Relaxed surfaces of Ru6AlOsTi6 (R-3)

Miller indices refer to the conventional cell with roughly a = 11.4 Å, c = 5.3 Å. A slab's termination, or an adsorbate's site, needn't be the most stable one. Unless it was free, the lattice is the bulk crystal's, which may come from another functional.

A (14-50) slab (5 Al, 5 Os, 30 Ru and 30 Ti atoms), relaxed in r2SCAN:
70
Lattice="5.299 0 0 1.7663 17.4665 0 0 0 23.4105" pbc="T T F"
Ti 3.46 1.187 7.381
Ti 5.207 3.753 7.44
Ti 1.835 6.187 7.446
Ti 3.529 8.758 7.386
Ti 5.327 11.247 7.376
Ti 1.84 13.766 7.413
Al 3.529 16.222 7.355
Ru 0.806 1.262 7.502
Ru 2.63 3.696 7.488
Ru 4.424 6.283 7.488
Ru 6.171 8.731 7.5
Ru 2.661 11.241 7.515
Ru 4.506 13.714 7.505
Os 6.181 16.217 7.503
Ti 1.783 2.516 9.524
Os 0.88 4.987 9.548
Ru 2.659 7.495 9.549
Ti 5.277 7.459 9.515
Ru 4.417 9.975 9.532
Ru 6.191 12.484 9.54
Ti 5.26 15.002 9.506
Ti 1.795 17.455 9.498
Ru 2.643 0.008 9.581
Ru 4.401 2.482 9.553
Al 3.533 4.984 9.566
Ti 1.743 9.988 9.552
Ti 3.568 12.461 9.551
Ru 2.648 14.963 9.586
Ti 3.556 1.23 11.718
Ru 0.881 1.256 11.701
Ru 2.651 3.734 11.709
Ti 5.275 3.761 11.692
Ti 1.8 6.234 11.666
Ru 4.421 6.243 11.704
Ru 0.889 8.72 11.697
Ti 3.573 8.762 11.716
Os 2.649 11.228 11.705
Al 5.299 11.228 11.705
Ti 1.726 13.695 11.694
Ru 4.41 13.736 11.714
Ti 3.499 16.223 11.744
Ru 6.177 16.214 11.706
Al 5.299 0.006 13.845
Ru 0.889 4.982 13.829
Ru 2.651 7.494 13.824
Os 2.652 0.004 13.863
Ti 1.749 2.474 13.887
Ru 4.431 2.509 13.858
Ti 3.504 5.002 13.913
Ti 5.337 7.455 13.904
Ti 1.731 9.996 13.86
Ru 4.407 9.972 13.87
Ti 3.556 12.469 13.858
Ru 6.181 12.482 13.879
Ru 2.64 14.962 13.862
Ti 5.321 14.998 13.896
Ru 0.903 1.295 15.922
Ru 2.727 3.728 15.908
Os 4.417 6.24 15.907
Ru 6.092 8.743 15.905
Ru 2.638 11.215 15.895
Ru 4.427 13.726 15.911
Ru 6.174 16.174 15.923
Ti 3.624 1.238 15.971
Ti 5.371 3.803 16.03
Ti 3.459 8.691 15.998
Ti 5.271 11.21 16.035
Ti 1.77 13.699 16.025
Ti 3.464 16.27 15.965
Al 1.77 6.235 16.056

A (3-2-12) slab (5 Al, 5 Os, 30 Ru and 30 Ti atoms), relaxed in r2SCAN:
70
Lattice="7.4875 0 0 2.5001 12.3522 0 0 0 23.4417" pbc="T T F"
Ti 2.459 1.774 7.378
Ti 7.507 5.296 7.38
Ti 5.039 8.871 7.429
Al 7.496 10.597 7.386
Ti 9.933 12.314 7.394
Ru 4.944 0.914 7.524
Ru 7.481 2.625 7.515
Ti 4.951 3.57 7.477
Os 2.463 4.388 7.511
Ru 5.032 6.21 7.504
Ti 2.555 6.999 7.459
Ru 7.564 7.912 7.514
Ru 2.523 9.64 7.517
Ru 4.968 11.533 7.515
Ti 6.227 7.035 9.53
Ti 8.716 8.846 9.508
Ti 6.258 12.329 9.505
Ru 1.245 0.886 9.552
Ti 6.256 1.747 9.564
Ru 3.744 2.641 9.578
Ti 1.269 3.554 9.553
Ru 6.249 4.413 9.564
Al 3.747 5.298 9.588
Ru 8.731 6.176 9.577
Ru 3.763 7.957 9.564
Ru 6.236 9.697 9.582
Ti 3.736 10.604 9.566
Os 8.743 11.472 9.572
Al 0 0 11.721
Ru 4.977 0.89 11.726
Ti 2.456 1.727 11.697
Ru 7.478 2.662 11.718
Ti 4.961 3.539 11.697
Ru 2.488 4.404 11.729
Os 4.994 6.176 11.721
Ti 2.508 7.05 11.681
Ru 7.5 7.949 11.713
Ti 5.027 8.813 11.744
Ru 2.51 9.69 11.723
Ti 7.532 10.625 11.745
Ru 5.011 11.463 11.715
Ti 7.48 5.303 11.761
Ti 3.729 0.024 13.937
Os 1.244 0.881 13.87
Ti 6.251 1.748 13.875
Ru 3.751 2.656 13.859
Ti 1.271 3.506 13.934
Ru 6.224 4.395 13.878
Ti 3.761 5.317 13.912
Ru 1.256 6.176 13.865
Al 6.24 7.054 13.853
Ru 3.739 7.939 13.878
Ti 8.719 8.798 13.888
Ru 6.244 9.711 13.864
Ti 3.731 10.605 13.878
Ru 8.743 11.467 13.89
Ru 5.02 0.819 15.927
Ru 7.465 2.712 15.925
Ru 2.423 4.44 15.927
Ru 4.955 6.142 15.937
Os 7.524 7.964 15.931
Ru 2.506 9.727 15.927
Ru 5.044 11.438 15.918
Ti 0.055 0.038 16.048
Ti 4.948 3.481 16.013
Ti 7.432 5.354 15.982
Ti 5.037 8.782 15.964
Al 2.492 1.755 16.056
Ti 2.48 7.057 16.062
Ti 7.528 10.578 16.064

A (11-20) slab (4 Al, 4 Os, 24 Ru and 24 Ti atoms), relaxed in r2SCAN:
56
Lattice="5.299 0 0 -1.7663 13.2034 0 0 0 26.1345" pbc="T T F"
Al 3.494 13.191 7.458
Os 0.876 13.137 7.572
Ti 1.792 10.901 8.202
Ti -0.05 4.245 8.294
Ru -0.863 10.828 8.324
Ru 2.751 4.208 8.37
Ti 3.519 1.847 8.903
Ru 0.819 1.924 8.998
Ti 0.007 8.465 8.951
Ru 2.597 8.538 9.097
Ti 3.47 6.177 9.73
Ru 0.816 6.127 9.793
Ti -0.043 12.738 9.789
Ru 2.635 12.722 9.878
Ti 1.841 3.771 10.627
Ru 4.453 3.784 10.618
Ti 3.565 10.344 10.638
Ru 0.885 10.378 10.62
Ru 2.653 1.419 11.421
Ti -0.032 1.45 11.448
Ru -0.863 8.007 11.42
Ti 1.742 8.038 11.44
Ti -0.028 5.636 12.231
Ru 2.658 5.688 12.226
Ti 1.741 12.227 12.265
Ru -0.885 12.271 12.267
Os 0.888 3.316 13.064
Al 3.533 3.307 13.069
Al -0.001 9.896 13.065
Os 2.644 9.887 13.071
Ru 4.417 0.933 13.868
Ti 1.792 0.977 13.869
Ru 0.875 7.516 13.908
Ti 3.56 7.567 13.903
Ti 1.791 5.165 14.695
Ru 4.396 5.196 14.715
Ru 0.88 11.784 14.713
Ti 3.564 11.753 14.687
Ru 2.647 2.825 15.515
Ti -0.032 2.859 15.496
Ru -0.921 9.419 15.516
Ti 1.691 9.432 15.508
Ru 0.898 0.481 16.256
Ti 3.576 0.466 16.346
Ru 2.717 7.076 16.341
Ti 0.063 7.027 16.405
Ru 0.935 4.665 17.038
Ru 2.714 11.279 17.136
Ti 3.526 4.738 17.183
Ti 0.014 11.356 17.231
Ru 4.395 2.376 17.81
Ru 0.781 8.995 17.765
Ti 3.583 8.958 17.841
Ti 1.741 2.303 17.932
Os 2.657 0.067 18.563
Al 0.039 0.013 18.676

A (10-10) slab (4 Al, 4 Os, 24 Ru and 24 Ti atoms), relaxed in r2SCAN:
56
Lattice="5.299 0 0 0 11.4345 0 0 0 27.4667" pbc="T T F"
Ti 1.746 9.846 7.531
Ru 4.223 9.912 7.565
Ti 3.549 0.857 7.831
Ru 0.886 0.815 7.996
Ti 0.065 3.298 8.352
Ru 2.73 3.252 8.431
Al 1.792 5.746 8.745
Os 4.455 5.691 8.879
Ti 3.53 8.096 9.17
Ru 0.899 8.186 9.247
Ru 2.607 10.621 9.756
Ti 5.216 10.629 9.765
Ti 1.803 1.615 10.207
Ru 4.415 1.643 10.201
Ti 3.493 4.128 10.63
Ru 0.885 4.067 10.702
Ti 0.029 6.514 11.083
Ru 2.636 6.534 11.167
Ti 1.788 8.998 11.606
Ru 4.4 8.957 11.596
Os 0.873 11.431 12.097
Al 3.527 11.433 12.116
Ti 5.262 2.428 12.54
Ru 2.647 2.465 12.568
Ru 4.416 4.899 13.011
Ti 1.737 4.906 13.068
Ti 3.568 7.328 13.511
Ru 0.884 7.371 13.489
Ru 2.649 9.781 13.978
Ti 5.264 9.823 13.956
Ti 1.795 0.811 14.399
Ru 4.416 0.818 14.456
Ru 0.886 3.252 14.899
Ti 3.569 3.289 14.927
Al 0.006 5.719 15.351
Os 2.659 5.721 15.37
Ti 1.744 8.154 15.861
Ru 4.432 8.194 15.87
Ru 0.896 10.617 16.3
Ti 3.504 10.638 16.384
Ti 0.039 1.59 16.836
Ru 2.648 1.65 16.765
Ti 1.73 4.102 17.26
Ru 4.416 4.074 17.266
Ru 0.925 6.53 17.711
Ti 3.616 6.523 17.702
Ru 2.634 8.966 18.219
Ti 0.002 9.055 18.297
Os 4.377 0.027 18.588
Al 1.74 11.405 18.722
Ru 0.803 2.465 19.036
Ti 3.468 2.419 19.115
Ru 2.647 4.902 19.471
Ti 5.283 4.861 19.636
Ru 4.608 7.24 19.901
Ti 1.786 7.306 19.936

A (10-11) slab (6 Al, 6 Os, 36 Ru and 36 Ti atoms), relaxed in r2SCAN:
84
Lattice="6.8339 0 0 -1.3696 12.528 0 0 0 28.7163" pbc="T T F"
Al -1.359 12.438 7.528
Ru 3.419 3.652 7.907
Ru -0.708 9.926 7.915
Ti 4.103 1.221 8.075
Ti 0.003 7.504 8.113
Ru 0.674 4.944 8.537
Ru 3.421 11.229 8.48
Ti 4.052 8.636 8.637
Ti 1.373 2.415 8.675
Ru 0.708 12.473 9.02
Ru 4.828 6.222 9.074
Ti 5.465 3.628 9.346
Ti 1.354 9.885 9.357
Os 6.139 1.113 9.675
Os 2.024 7.358 9.68
Ti 2.735 4.81 9.974
Ti 5.447 11.03 9.987
Ru 3.401 2.236 10.365
Ru -0.706 8.492 10.372
Ti 0.007 5.993 10.708
Ti 2.756 12.262 10.708
Ru 0.698 3.434 11.031
Ru 3.416 9.696 11.024
Ti 1.338 0.902 11.365
Ti 4.06 7.173 11.358
Ru 4.784 4.632 11.687
Ru 0.684 10.903 11.682
Al 5.463 2.093 12.031
Al 1.359 8.352 12.024
Ru 2.058 5.802 12.372
Ru 4.783 12.072 12.369
Ti 2.764 3.275 12.669
Ti 5.495 9.535 12.673
Ru 3.397 0.742 13.032
Ru -0.706 7.005 13.035
Ti -0.01 4.441 13.337
Ti 2.72 10.703 13.336
Ru 0.695 1.941 13.701
Ru 3.424 8.207 13.697
Ti 4.104 5.664 14.072
Ti 0.002 11.925 14.071
Os 4.781 3.137 14.361
Os 0.677 9.401 14.355
Ti 5.455 0.614 14.645
Ti 1.354 6.875 14.644
Ru 2.033 4.332 15.019
Ru 4.763 10.597 15.015
Ti 2.737 1.836 15.38
Ti 5.467 8.098 15.379
Ru 6.164 5.534 15.682
Ru 2.06 11.796 15.684
Ti -0.038 3.004 16.044
Ti 2.694 9.263 16.047
Ru 0.675 0.466 16.347
Ru 3.4 6.737 16.344
Al 4.098 4.187 16.693
Al -0.006 10.446 16.685
Ru 4.773 1.636 17.035
Ru 0.674 7.907 17.029
Ti 1.398 5.366 17.358
Ti 4.119 11.637 17.352
Ru 2.041 2.843 17.692
Ru 4.76 9.105 17.685
Ti 2.701 0.277 18.008
Ti 5.451 6.546 18.008
Ru 6.163 4.046 18.344
Ru 2.056 10.303 18.352
Ti 0.011 1.509 18.729
Ti 2.722 7.729 18.742
Os 3.433 5.18 19.037
Os -0.681 11.426 19.042
Ti 4.103 2.654 19.359
Ti -0.008 8.911 19.371
Ru 0.629 6.317 19.642
Ru 4.749 0.066 19.696
Ti 4.084 10.124 20.041
Ti 1.406 3.903 20.08
Ru 2.036 1.31 20.237
Ru 4.783 7.595 20.18
Ti 5.454 5.035 20.603
Ti 1.354 11.317 20.642
Ru 6.165 2.613 20.801
Ru 2.038 8.887 20.809
Al 6.817 0.101 21.189

A (02-21) slab (6 Al, 6 Os, 36 Ru and 36 Ti atoms), relaxed in r2SCAN:
84
Lattice="7.4875 0 0 2.4873 14.7669 0 0 0 25.5533" pbc="T T F"
Os 6.099 1.553 7.604
Ti 6.182 6.401 7.801
Ti 7.608 14.019 7.774
Ti 3.721 1.894 8.113
Ru 4.968 4.217 8.057
Ru 6.092 11.539 8.068
Ti 4.956 9.32 8.178
Ru 3.884 7.016 8.48
Ru 5.152 14.407 8.478
Ti 2.474 4.709 8.644
Ti 3.692 12.088 8.598
Ru 1.315 2.378 8.97
Ru 2.62 9.737 8.97
Al 0.056 0.015 9.139
Al 1.276 7.399 9.145
Ru 7.493 5.094 9.448
Ru 8.726 12.466 9.424
Ti 7.532 10.098 9.551
Ti 6.282 2.725 9.695
Ru 6.254 7.799 9.917
Ru 5.006 0.417 9.986
Ti 6.207 12.814 10.198
Ti 4.957 5.44 10.276
Ru 3.743 3.157 10.468
Ru 4.991 10.518 10.461
Ti 2.469 0.834 10.66
Ti 3.697 8.203 10.689
Os 3.728 13.268 10.939
Os 2.479 5.885 10.974
Ti 1.28 3.569 11.249
Ti 2.515 10.955 11.209
Ru 7.486 1.25 11.514
Ru 8.72 8.634 11.481
Ti 7.498 6.344 11.72
Ti 8.732 13.726 11.699
Ru 6.258 3.996 12.027
Ru 7.499 11.357 11.961
Ti 6.221 9.109 12.235
Ti 4.962 1.729 12.28
Ru 5.004 6.762 12.528
Ru 6.242 14.138 12.515
Al 3.741 4.428 12.795
Al 4.99 11.81 12.758
Ru 2.489 2.1 13.038
Ru 3.727 9.475 13.025
Ti 2.51 7.129 13.318
Ti 3.769 14.508 13.273
Ru 2.474 12.241 13.526
Ru 1.232 4.88 13.592
Ti 8.72 9.893 13.833
Ti 7.486 2.512 13.855
Ru 6.245 0.22 14.04
Ru 7.499 7.603 14.072
Ti 6.216 5.282 14.345
Ti 7.451 12.668 14.305
Os 5.003 2.969 14.614
Os 6.252 10.353 14.58
Ti 3.775 0.637 14.893
Ti 5.034 8.034 14.864
Ru 3.74 5.719 15.093
Ru 4.988 13.081 15.085
Ti 3.774 10.798 15.278
Ti 2.524 3.423 15.356
Ru 1.238 1.054 15.567
Ru 2.477 8.438 15.636
Ti 2.449 13.512 15.858
Ti 1.2 6.139 16.002
Ru 7.493 3.771 16.129
Ru 8.725 11.143 16.106
Al 6.188 1.456 16.414
Al 7.455 8.838 16.408
Ru 6.111 6.5 16.583
Ru 7.416 13.86 16.583
Ti 6.257 11.528 16.909
Ti 5.039 4.149 16.955
Ru 3.58 1.83 17.075
Ru 4.847 9.222 17.073
Ti 3.775 6.918 17.376
Ti 5.01 14.343 17.44
Ru 2.639 4.699 17.485
Ru 3.763 12.02 17.496
Ti 1.123 2.219 17.779
Ti 2.549 9.836 17.752
Os 2.633 14.685 17.949

A (21-30) slab (9 Al, 9 Os, 54 Ru and 54 Ti atoms), relaxed in r2SCAN:
126
Lattice="5.299 0 0 0 30.2528 0 0 0 24.7455" pbc="T T F"
Ru 0.742 2.176 7.524
Ti 3.559 2.164 7.495
Ti 3.643 6.502 7.504
Ti 3.643 10.746 7.5
Al 3.608 15.115 7.463
Ti 3.587 19.467 7.513
Ti 3.601 23.785 7.487
Ti 3.612 28.1 7.468
Ru 0.913 6.466 7.599
Ru 0.867 10.818 7.587
Os 0.944 15.107 7.58
Ru 0.795 19.444 7.595
Ru 0.841 23.796 7.6
Ru 0.846 28.078 7.602
Ti 0.014 17.226 8.544
Ti 0.09 0.035 8.585
Ru 2.74 0.004 8.6
Ti 0.083 4.291 8.578
Ru 2.738 4.329 8.6
Os 2.647 8.635 8.629
Al 5.278 8.639 8.627
Ru 2.724 12.907 8.625
Ti 0.006 13.002 8.556
Ru 2.727 17.322 8.644
Ti 0.067 21.627 8.576
Ru 2.732 21.616 8.629
Ti 0.025 25.933 8.624
Ru 2.739 25.939 8.597
Ti 1.705 10.785 9.84
Ti 1.802 15.124 9.827
Al 1.757 2.166 9.894
Os 4.403 2.167 9.886
Ti 1.705 6.508 9.869
Ru 4.386 6.481 9.897
Ru 4.394 10.79 9.9
Ru 4.426 15.116 9.932
Ti 1.693 19.43 9.895
Ru 4.38 19.452 9.881
Ti 1.773 23.805 9.895
Ru 4.391 23.765 9.885
Ti 1.768 28.064 9.871
Ru 4.387 28.112 9.878
Ti 3.492 0.027 11.089
Ru 0.867 4.343 11.127
Ti 3.489 4.308 11.085
Ti 3.543 8.652 11.097
Ti 3.501 12.949 11.129
Ru 0.877 12.951 11.103
Ru 0.881 17.271 11.115
Ti 3.564 17.307 11.123
Ru 0.871 21.629 11.11
Ti 3.549 21.583 11.124
Os 0.864 25.939 11.127
Al 3.517 25.935 11.129
Ru 0.872 30.239 11.111
Ru 0.863 8.633 11.163
Ti 0.031 2.171 12.328
Ti 5.256 28.075 12.343
Ru 2.648 2.166 12.372
Ru 2.651 6.478 12.373
Ti 5.268 6.473 12.418
Ti 0.043 10.821 12.403
Ru 2.66 10.789 12.37
Ti 0.042 15.093 12.36
Ru 2.662 15.132 12.37
Al 0 19.448 12.373
Os 2.649 19.448 12.373
Ru 2.637 23.765 12.375
Ti 5.257 23.804 12.386
Ru 2.639 28.107 12.375
Ru 4.436 0.011 13.582
Ru 4.432 4.301 13.618
Ru 4.427 8.657 13.634
Al 1.782 12.962 13.617
Os 4.435 12.958 13.619
Ti 1.75 17.314 13.621
Ru 4.428 17.268 13.636
Ti 1.735 21.589 13.622
Ru 4.418 21.625 13.631
Ti 1.797 25.947 13.617
Ru 4.422 25.946 13.642
Ti 1.756 30.245 13.648
Ti 1.81 4.336 13.661
Ti 1.807 8.617 13.656
Ru 0.913 2.163 14.849
Ru 0.873 23.78 14.813
Ru 0.905 28.106 14.846
Ti 3.594 2.136 14.877
Os 0.896 6.477 14.859
Al 3.542 6.478 14.851
Ru 0.912 10.785 14.867
Ti 3.53 10.833 14.874
Ru 0.908 15.131 14.86
Ti 3.526 15.091 14.851
Ru 0.919 19.445 14.865
Ti 3.605 19.467 14.85
Ti 3.497 23.772 14.918
Ti 3.594 28.112 14.905
Al 0.02 0.004 16.118
Os 2.652 0.008 16.116
Ru 2.561 4.315 16.145
Ru 2.559 8.64 16.146
Ru 2.56 12.958 16.148
Ti 5.274 12.963 16.121
Ru 2.567 17.281 16.117
Ru 2.572 21.574 16.102
Ru 2.575 25.989 16.12
Ti 5.216 4.353 16.168
Ti 5.209 8.609 16.16
Ti 5.232 17.27 16.169
Ti 5.285 21.671 16.202
Ti 5.293 25.894 16.19
Ru 4.386 2.177 17.147
Ru 4.453 10.819 17.144
Ru 4.458 15.1 17.145
Ti 1.656 2.142 17.241
Ru 4.557 6.468 17.222
Ti 1.712 19.429 17.232
Ru 4.504 19.452 17.151
Os 4.355 23.789 17.166
Ru 4.432 28.079 17.158
Ti 1.656 28.151 17.245
Ti 1.74 6.479 17.251
Ti 1.687 10.797 17.277
Ti 1.698 15.112 17.259
Al 1.691 23.781 17.282

A (8-3-52) slab (9 Al, 9 Os, 54 Ru and 54 Ti atoms), relaxed in r2SCAN:
126
Lattice="6.8339 0 0 -1.3555 23.4521 0 0 0 24.7748" pbc="T T F"
Al 2.745 0.545 7.5
Ru 3.286 5.679 7.529
Ti 1.425 7.229 7.461
Ti 4.14 10.577 7.492
Ti 0.157 13.937 7.53
Ti 2.813 17.2 7.519
Ti 5.523 20.569 7.506
Ru 0.651 2.255 7.602
Ti 5.474 3.944 7.56
Ru 6.107 8.976 7.61
Os 2.105 12.251 7.625
Ru 4.847 15.664 7.614
Ru 0.661 19.025 7.613
Ru 3.42 22.302 7.606
Ti 5.441 1.077 8.539
Os 3.478 2.781 8.632
Ti 1.438 4.441 8.598
Ru 6.223 6.094 8.629
Ti 4.133 7.741 8.588
Ru 2.113 9.44 8.617
Ti 0.061 11.147 8.582
Ru 4.87 12.823 8.624
Al 2.784 14.511 8.644
Ru 3.481 19.468 8.622
Ti 1.4 21.242 8.581
Ru 0.739 16.175 8.655
Ti 5.511 17.842 8.654
Ru -0.657 22.808 8.656
Ti 1.344 1.661 9.817
Ru 6.133 3.362 9.895
Al 4.079 5.042 9.91
Ru 2.027 6.723 9.891
Ti -0.028 8.417 9.901
Ru 4.76 10.085 9.892
Ti 2.727 11.783 9.902
Ru 0.691 13.428 9.926
Ti 5.44 15.067 9.885
Os 3.413 16.745 9.918
Ti 1.4 18.466 9.897
Ru -0.685 20.107 9.908
Ti 4.086 21.745 9.881
Ru 2.056 23.448 9.939
Ru 6.133 0.571 11.106
Ti 4.079 2.275 11.093
Ru 2.022 3.906 11.13
Ti -0.047 5.571 11.098
Os 4.774 7.274 11.127
Ti 2.767 8.962 11.13
Ru 0.694 10.625 11.128
Ti 5.473 12.25 11.141
Ti 1.383 15.634 11.122
Ru -0.664 17.304 11.15
Ru 2.033 20.67 11.134
Ti -0.009 22.349 11.147
Ru 3.427 13.965 11.18
Al 4.107 18.987 11.15
Ti 2.731 6.125 12.323
Ru 2.055 1.116 12.377
Ti -0.005 2.739 12.37
Ru 4.777 4.464 12.382
Ru 0.695 7.813 12.374
Al 5.471 9.491 12.387
Ru 3.414 11.17 12.4
Ru -0.668 14.519 12.393
Ti 4.113 16.243 12.404
Ru 2.054 17.866 12.398
Ti -0.023 19.521 12.393
Os 4.794 21.217 12.387
Ti 2.777 22.914 12.382
Ti 1.378 12.858 12.452
Ru 4.773 1.679 13.625
Ru 0.682 5.018 13.595
Ti 5.47 6.733 13.633
Ru 3.415 8.358 13.647
Ti 1.341 10.021 13.645
Os -0.665 11.709 13.648
Ru 2.087 15.076 13.645
Ti 2.762 20.086 13.627
Ru 0.72 21.765 13.64
Al -1.354 23.448 13.624
Ti 2.726 3.349 13.653
Ti 4.156 13.412 13.676
Ti 0.03 16.708 13.682
Ru 4.81 18.412 13.668
Ru 3.418 5.555 14.849
Ru 0.697 18.987 14.835
Ti 2.708 0.517 14.878
Os 0.695 2.238 14.857
Ti 5.502 3.916 14.89
Ti 1.382 7.2 14.873
Ru 6.182 8.898 14.883
Ti 4.137 10.566 14.873
Ru 2.081 12.26 14.884
Al 0.03 13.941 14.864
Ru 4.81 15.621 14.88
Ti 5.501 20.69 14.894
Ru 3.438 22.328 14.867
Ti 2.764 17.322 14.958
Ti 5.432 1.141 16.121
Ru 3.37 2.808 16.12
Al 1.325 4.472 16.13
Ru 4.72 12.889 16.146
Os 0.631 16.201 16.143
Ru 3.411 19.626 16.118
Ru 6.072 6.16 16.151
Ti 4.048 7.836 16.193
Ru 1.996 9.542 16.158
Ti -0.025 11.241 16.186
Ti 2.671 14.542 16.177
Ti 5.502 17.906 16.236
Ti 1.353 21.193 16.194
Ru -0.727 22.967 16.153
Os 2.004 6.732 17.15
Ru 6.095 3.319 17.161
Ti 3.952 5.046 17.244
Ru 4.835 10.007 17.165
Ru 0.823 13.303 17.246
Ti 5.469 15.039 17.215
Ru 3.458 16.728 17.173
Ru -0.667 20.133 17.169
Ru 2.092 23.41 17.161
Ti 1.296 1.783 17.256
Ti -0.031 8.406 17.283
Ti 2.684 11.754 17.314
Al 1.364 18.437 17.275
Ti 4.064 21.866 17.269

A (07-72) slab (9 Al, 9 Os, 54 Ru and 54 Ti atoms), relaxed in r2SCAN:
126
Lattice="11.4345 0 0 0 14.0163 0 0 0 24.7499" pbc="T T F"
Ti 8.927 10.648 7.428
Ti 7.287 0.609 7.492
Ti 0.716 2.581 7.488
Al 5.68 4.683 7.489
Ti 10.573 6.66 7.491
Ru 6.669 9.729 7.526
Ti 2.294 12.708 7.528
Ru 9.797 1.733 7.581
Ru 3.232 3.683 7.607
Ru 8.191 5.671 7.585
Ru 1.719 7.679 7.591
Ti 4.076 8.709 7.553
Os 11.373 11.647 7.612
Ru 4.949 13.706 7.605
Ti 4.872 2.063 8.549
Ti 3.292 5.974 8.543
Al 11.396 0.003 8.616
Ru 7.297 2.947 8.635
Ti 9.765 4.002 8.617
Ru 0.742 4.971 8.6
Os 5.664 7.027 8.637
Ti 8.105 8.008 8.601
Ru 10.559 8.963 8.6
Ti 1.576 9.991 8.562
Ru 3.982 11.007 8.615
Ti 6.477 11.936 8.594
Ru 8.917 13 8.61
Ru 2.407 0.995 8.652
Ti 7.336 5.327 9.831
Ru 6.562 0.344 9.88
Ti 9.026 1.326 9.853
Os 0.013 2.332 9.897
Ti 2.438 3.379 9.885
Ru 4.903 4.34 9.937
Ru 9.819 6.358 9.876
Ti 0.856 7.303 9.869
Ru 3.278 8.362 9.903
Al 5.736 9.359 9.91
Ru 8.195 10.353 9.884
Ti 10.622 11.382 9.873
Ru 1.644 12.373 9.9
Ti 4.138 13.397 9.884
Ti 1.623 0.663 11.107
Ru 4.085 1.687 11.108
Ti 6.535 2.631 11.117
Ru 8.977 3.671 11.13
Al 0.007 4.681 11.126
Ru 2.474 5.695 11.122
Ti 4.911 6.725 11.101
Ru 7.376 7.671 11.133
Ti 9.836 8.689 11.128
Ru 0.831 9.687 11.103
Ti 3.302 10.673 11.088
Os 5.729 11.69 11.122
Ti 8.143 12.708 11.132
Ru 10.625 13.685 11.15
Ti 9.011 5.985 12.335
Al 5.717 0.003 12.375
Ru 8.18 1.009 12.379
Ti 10.623 2.058 12.363
Ru 1.645 3.009 12.377
Ti 4.105 4.034 12.399
Ru 6.539 5.011 12.37
Os 0 7.012 12.375
Ti 2.423 8.039 12.415
Ru 4.896 9.012 12.38
Ti 7.33 9.989 12.351
Ru 9.79 11.014 12.373
Ti 0.812 11.965 12.387
Ru 3.254 13.015 12.371
Ru 0.809 0.339 13.6
Ti 3.291 1.315 13.618
Os 5.706 2.334 13.628
Ru 10.603 4.336 13.647
Ti 1.599 5.334 13.621
Ru 4.059 6.352 13.617
Ti 6.524 7.299 13.649
Ru 8.96 8.328 13.628
Al 11.427 9.342 13.624
Ru 2.457 10.353 13.62
Ti 4.899 11.393 13.633
Ru 7.349 12.336 13.642
Ti 9.812 13.36 13.643
Ti 8.133 3.351 13.661
Ru 9.791 1.65 14.85
Al 5.699 4.665 14.84
Ru 8.156 5.661 14.847
Ru 6.531 9.683 14.813
Ti 7.296 0.626 14.865
Ti 0.813 2.641 14.877
Ru 3.239 3.67 14.866
Ti 10.579 6.72 14.88
Ru 1.615 7.665 14.874
Ti 4.098 8.696 14.919
Ti 8.996 10.645 14.864
Os 11.421 11.691 14.853
Ti 2.408 12.697 14.897
Ru 4.873 13.679 14.87
Al 0.038 0.004 16.134
Ru 2.517 1.023 16.14
Ru 7.453 3.016 16.135
Ru 0.875 5.06 16.15
Ti 3.329 6.015 16.149
Os 5.771 6.996 16.113
Ti 1.67 10.021 16.132
Ru 4.137 11.076 16.115
Ru 9.027 13.028 16.098
Ti 4.958 2.087 16.156
Ti 9.859 4.032 16.188
Ti 8.143 8.049 16.207
Ru 10.693 9.052 16.15
Ti 6.562 11.961 16.201
Ru 6.486 0.317 17.145
Os 0.061 2.376 17.138
Ru 8.203 10.34 17.143
Ti 9.14 1.315 17.222
Ru 4.766 4.294 17.224
Ti 7.358 5.314 17.197
Ru 9.716 6.344 17.159
Ru 3.243 8.353 17.165
Ru 1.637 12.29 17.169
Ti 2.507 3.375 17.322
Ti 0.861 7.363 17.259
Al 5.754 9.34 17.261
Ti 10.718 11.442 17.262
Ti 4.148 13.414 17.258
